Relaxed structures: Pm-3m LuMg(100) on Fm-3m Cu(100)

4 cells of LuMg(100) on 9 of Cu(100), with [001] along [011]; the film is strained by +2.1% and +2.1% in the plane and −1.9% along its normal. The learned potential PET-MAD placed the film on the substrate, for up to three pairs of terminations. DFT then relaxed up to 6 Å on each side of the interface, with the rest of the substrate held and the rest of the film rigid, and the same atoms of each slab alone.

The interface (63 Cu, 16 Lu and 16 Mg atoms), relaxed in r2SCAN+rVV10:
95
Lattice="7.5718 0 0 0 7.5718 0 0 0 38.4" pbc="T T F"
Cu 0 2.523 6.56
Cu 2.524 2.523 6.56
Cu 5.048 2.523 6.56
Cu 0 5.047 6.56
Cu 2.524 5.047 6.56
Cu 5.048 5.047 6.56
Cu 0 7.57 6.56
Cu 2.524 7.57 6.56
Cu 5.048 7.57 6.56
Cu 1.261 1.261 8.278
Cu 3.785 1.261 8.278
Cu 6.309 1.261 8.278
Cu 1.261 3.784 8.278
Cu 3.785 3.784 8.278
Cu 6.309 3.784 8.278
Cu 1.261 6.308 8.278
Cu 3.785 6.308 8.278
Cu 6.309 6.308 8.278
Cu 0.001 0.001 10.056
Cu 2.525 0.001 10.056
Cu 5.048 0.001 10.056
Cu 0.001 2.525 10.056
Cu 2.525 2.525 10.056
Cu 5.048 2.525 10.056
Cu 0.001 5.049 10.056
Cu 2.525 5.049 10.056
Cu 5.048 5.049 10.056
Cu 1.262 1.262 11.809
Cu 3.786 1.262 11.809
Cu 6.31 1.262 11.809
Cu 1.262 3.786 11.809
Cu 3.786 3.786 11.809
Cu 6.31 3.786 11.809
Cu 1.262 6.31 11.809
Cu 3.786 6.31 11.809
Cu 6.31 6.31 11.809
Cu 0.047 0.041 13.593
Cu 2.527 0.044 13.608
Cu 5.037 0.042 13.586
Cu 0.05 2.527 13.608
Cu 2.526 2.527 13.62
Cu 5.036 2.527 13.606
Cu 0.047 5.03 13.589
Cu 2.526 5.029 13.608
Cu 5.034 5.028 13.583
Cu 6.34 6.33 15.196
Cu 6.354 1.3 15.347
Cu 6.351 3.773 15.316
Cu 3.779 6.336 15.305
Cu 3.767 3.763 15.428
Cu 1.305 6.339 15.357
Cu 1.317 1.313 15.524
Cu 3.772 1.308 15.459
Cu 1.312 3.767 15.488
Cu 5.116 5.11 16.92
Cu 7.533 5.122 17.015
Cu 5.125 7.531 16.979
Cu 7.535 7.527 17.061
Cu 5.136 2.565 17.189
Cu 2.59 5.129 17.209
Cu 7.548 2.572 17.305
Cu 2.601 7.542 17.273
Cu 2.624 2.588 17.698
Lu 0.934 0.859 19.32
Lu 4.496 0.864 19.314
Lu 0.934 4.412 19.32
Lu 4.501 4.424 19.298
Mg 6.523 6.439 21.127
Mg 6.52 2.658 21.176
Mg 2.743 6.437 21.172
Mg 2.744 2.659 21.256
Lu 4.662 0.749 22.966
Lu 0.843 0.754 22.953
Lu 0.839 4.581 22.968
Lu 4.658 4.573 22.965
Mg 2.752 2.665 24.753
Mg 6.538 2.665 24.753
Mg 2.752 6.45 24.753
Mg 6.538 6.45 24.753
Lu 0.859 0.772 26.573
Lu 4.645 0.772 26.573
Lu 0.859 4.558 26.573
Lu 4.645 4.558 26.573
Mg 2.753 2.663 28.353
Mg 6.539 2.663 28.353
Mg 2.753 6.448 28.353
Mg 6.539 6.448 28.353
Lu 0.86 0.77 30.165
Lu 4.646 0.77 30.165
Lu 0.86 4.556 30.165
Lu 4.646 4.556 30.165
Mg 2.752 2.66 32.011
Mg 6.538 2.66 32.011
Mg 2.752 6.446 32.011
Mg 6.538 6.446 32.011

The strained slab of Pm-3m LuMg(100) alone (16 Lu and 16 Mg atoms), relaxed in r2SCAN+rVV10:
32
Lattice="7.5718 0 0 0 7.5718 0 0 0 25.92" pbc="T T F"
Lu 1.205 1.144 6.609
Lu 4.991 1.144 6.609
Lu 1.205 4.93 6.609
Lu 4.991 4.93 6.609
Mg 3.098 3.037 8.352
Mg 6.884 3.037 8.352
Mg 3.098 6.823 8.352
Mg 6.884 6.823 8.352
Lu 1.205 1.143 10.174
Lu 4.991 1.143 10.174
Lu 1.205 4.929 10.174
Lu 4.991 4.929 10.174
Mg 3.097 3.036 12.006
Mg 6.883 3.036 12.006
Mg 3.097 6.822 12.006
Mg 6.883 6.822 12.006
Lu 1.204 1.143 13.826
Lu 4.99 1.143 13.826
Lu 1.204 4.929 13.826
Lu 4.99 4.929 13.826
Mg 3.098 3.034 15.605
Mg 6.884 3.034 15.605
Mg 3.098 6.82 15.605
Mg 6.884 6.82 15.605
Lu 1.205 1.142 17.418
Lu 4.991 1.142 17.418
Lu 1.205 4.928 17.418
Lu 4.991 4.928 17.418
Mg 3.097 3.032 19.264
Mg 6.883 3.032 19.264
Mg 3.097 6.818 19.264
Mg 6.883 6.818 19.264

The interface (63 Cu, 16 Lu and 16 Mg atoms), relaxed in r2SCAN+rVV10:
95
Lattice="7.5718 0 0 0 7.5718 0 0 0 38.4" pbc="T T F"
Cu 0 2.523 6.847
Cu 2.524 2.523 6.847
Cu 5.048 2.523 6.847
Cu 0 5.047 6.847
Cu 2.524 5.047 6.847
Cu 5.048 5.047 6.847
Cu 0 7.57 6.847
Cu 2.524 7.57 6.847
Cu 5.048 7.57 6.847
Cu 1.261 1.261 8.565
Cu 3.785 1.261 8.565
Cu 6.309 1.261 8.565
Cu 1.261 3.784 8.565
Cu 3.785 3.784 8.565
Cu 6.309 3.784 8.565
Cu 1.261 6.308 8.565
Cu 3.785 6.308 8.565
Cu 6.309 6.308 8.565
Cu 0.001 0.001 10.343
Cu 2.525 0.001 10.343
Cu 5.048 0.001 10.343
Cu 0.001 2.525 10.343
Cu 2.525 2.525 10.343
Cu 5.048 2.525 10.343
Cu 0.001 5.049 10.343
Cu 2.525 5.049 10.343
Cu 5.048 5.049 10.343
Cu 1.262 1.262 12.097
Cu 3.786 1.262 12.097
Cu 6.31 1.262 12.097
Cu 1.262 3.786 12.097
Cu 3.786 3.786 12.097
Cu 6.31 3.786 12.097
Cu 1.262 6.31 12.097
Cu 3.786 6.31 12.097
Cu 6.31 6.31 12.097
Cu 0.009 0 13.883
Cu 2.524 0 13.885
Cu 5.038 0 13.883
Cu 0.016 2.506 13.865
Cu 2.524 2.515 13.883
Cu 5.03 2.507 13.865
Cu 0.017 5.065 13.865
Cu 2.524 5.057 13.883
Cu 5.03 5.065 13.865
Cu 6.309 3.786 15.543
Cu 6.308 1.26 15.63
Cu 1.263 3.785 15.63
Cu 3.784 3.787 15.631
Cu 6.31 6.311 15.63
Cu 1.273 1.249 15.696
Cu 3.773 1.251 15.698
Cu 1.274 6.321 15.697
Cu 3.774 6.323 15.698
Cu 5.103 0.002 17.445
Cu 2.521 2.579 17.443
Cu 5.106 2.586 17.374
Cu 7.509 2.582 17.371
Cu 2.524 4.992 17.443
Cu 5.11 4.989 17.374
Cu 7.513 4.985 17.371
Cu 7.516 7.57 17.441
Cu 2.522 0 17.569
Mg 1.018 1.502 19.314
Mg 4.022 1.502 19.315
Mg 1.018 6.07 19.314
Mg 4.022 6.07 19.314
Lu 6.305 3.786 20.02
Lu 6.305 -0.001 20.849
Lu 2.519 3.786 20.849
Lu 2.519 -0.001 21.432
Mg 0.449 2.069 22.628
Mg 4.588 2.069 22.627
Mg 0.449 5.501 22.628
Mg 4.588 5.502 22.627
Lu 2.518 0 24.55
Lu 6.304 0 24.55
Lu 2.518 3.785 24.55
Lu 6.304 3.785 24.55
Mg 0.625 1.893 26.369
Mg 4.411 1.893 26.369
Mg 0.625 5.678 26.369
Mg 4.411 5.678 26.369
Lu 2.516 0.001 28.158
Lu 6.301 0.001 28.158
Lu 2.516 3.787 28.158
Lu 6.301 3.787 28.158
Mg 0.627 1.896 29.947
Mg 4.413 1.896 29.947
Mg 0.627 5.682 29.947
Mg 4.413 5.682 29.947
Lu 2.522 0.002 31.721
Lu 6.308 0.002 31.721
Lu 2.522 3.788 31.721
Lu 6.308 3.788 31.721

The strained slab of Pm-3m LuMg(100) alone (16 Lu and 16 Mg atoms), relaxed in r2SCAN+rVV10:
32
Lattice="7.5718 0 0 0 7.5718 0 0 0 25.92" pbc="T T F"
Mg 0.619 1.89 6.559
Mg 4.404 1.89 6.559
Mg 0.619 5.676 6.559
Mg 4.404 5.676 6.559
Lu 2.512 3.784 8.464
Lu 6.297 3.784 8.464
Lu 2.512 7.57 8.464
Lu 6.297 7.57 8.464
Mg 0.618 1.891 10.308
Mg 4.404 1.891 10.308
Mg 0.618 5.677 10.308
Mg 4.404 5.677 10.308
Lu 2.511 3.784 12.094
Lu 6.297 3.784 12.094
Lu 2.511 7.57 12.094
Lu 6.297 7.57 12.094
Mg 0.618 1.891 13.913
Mg 4.404 1.891 13.913
Mg 0.618 5.677 13.913
Mg 4.404 5.677 13.913
Lu 2.509 0 15.702
Lu 6.294 0 15.702
Lu 2.509 3.786 15.702
Lu 6.294 3.786 15.702
Mg 0.621 1.895 17.491
Mg 4.406 1.895 17.491
Mg 0.621 5.681 17.491
Mg 4.406 5.681 17.491
Lu 2.515 0.001 19.265
Lu 6.3 0.001 19.265
Lu 2.515 3.787 19.265
Lu 6.3 3.787 19.265
